Relaxed point defects in Be2GaCuSe4 (I-4)

Each is one defect in a periodic cell, named by the atoms that it adds and removes. Nearby atoms may have rearranged, and its site needn't be the most stable one. Unless it was free, the lattice is the bulk crystal's, which may come from another functional.

One Ga vacancy (Be16Cu8Ga7Se32, net moment 1.4 μB), relaxed in r2SCAN:
63
Lattice="-10.7528 0 0 0 -10.7528 0 16.1291 16.1291 10.6933" pbc="T T T"
Se -6.559 -6.698 1.336
Se -1.184 -6.686 1.344
Se -4.15 -4.016 1.336
Se 1.229 -4.028 1.344
Se -6.572 -1.318 1.345
Se -4.138 1.356 1.344
Se -1.178 -1.312 1.358
Se 1.222 1.35 1.358
Cu 2.709 -5.369 2.654
Cu -2.666 -5.346 2.653
Be -5.354 -2.669 2.673
Be 0.084 -2.634 2.724
Cu 2.668 -0.048 2.701
Cu -2.625 0.087 2.701
Be -5.356 2.708 2.673
Be -0.041 2.672 2.724
Se -1.329 -3.871 3.977
Se 4.039 -3.881 3.969
Se -3.995 -1.457 3.967
Se 1.344 -1.434 4.033
Se -1.302 1.472 4.033
Se 4.037 1.496 3.967
Se -3.995 3.92 3.969
Se 1.372 3.91 3.977
Be 2.669 -2.628 5.283
Ga 5.399 0.02 5.33
Be -2.626 2.666 5.283
Ga 0.021 5.395 5.328
Ga 5.398 5.396 5.329
Be -2.625 -2.628 5.375
Be 2.669 2.667 5.375
Se 1.475 1.342 6.624
Se 9.322 9.449 6.625
Se 6.884 1.37 6.681
Se 3.922 4.037 6.689
Se 9.298 4.034 6.69
Se 1.497 6.756 6.689
Se 6.874 6.754 6.688
Se 3.912 9.422 6.68
Be 8.121 10.709 7.933
Be 2.675 10.835 7.934
Cu 5.409 2.707 8.004
Cu 10.842 2.666 7.957
Be 2.71 5.397 7.985
Be 8.086 5.394 7.985
Cu 5.387 8.085 8.004
Cu 10.707 8.125 7.957
Se 6.738 4.192 9.322
Se 12.111 4.179 9.313
Se 4.058 6.6 9.321
Se 9.437 6.612 9.313
Se 6.727 9.564 9.314
Se 12.106 9.572 9.3
Se 4.069 11.979 9.314
Se 9.443 11.971 9.299
Be 5.398 5.396 10.691
Be 10.774 5.396 10.676
Ga 8.062 8.086 10.682
Ga 13.466 8.108 10.67
Be 5.398 10.772 10.675
Be 10.774 10.772 10.66
Ga 8.084 13.435 10.668
Ga 13.487 13.458 10.682
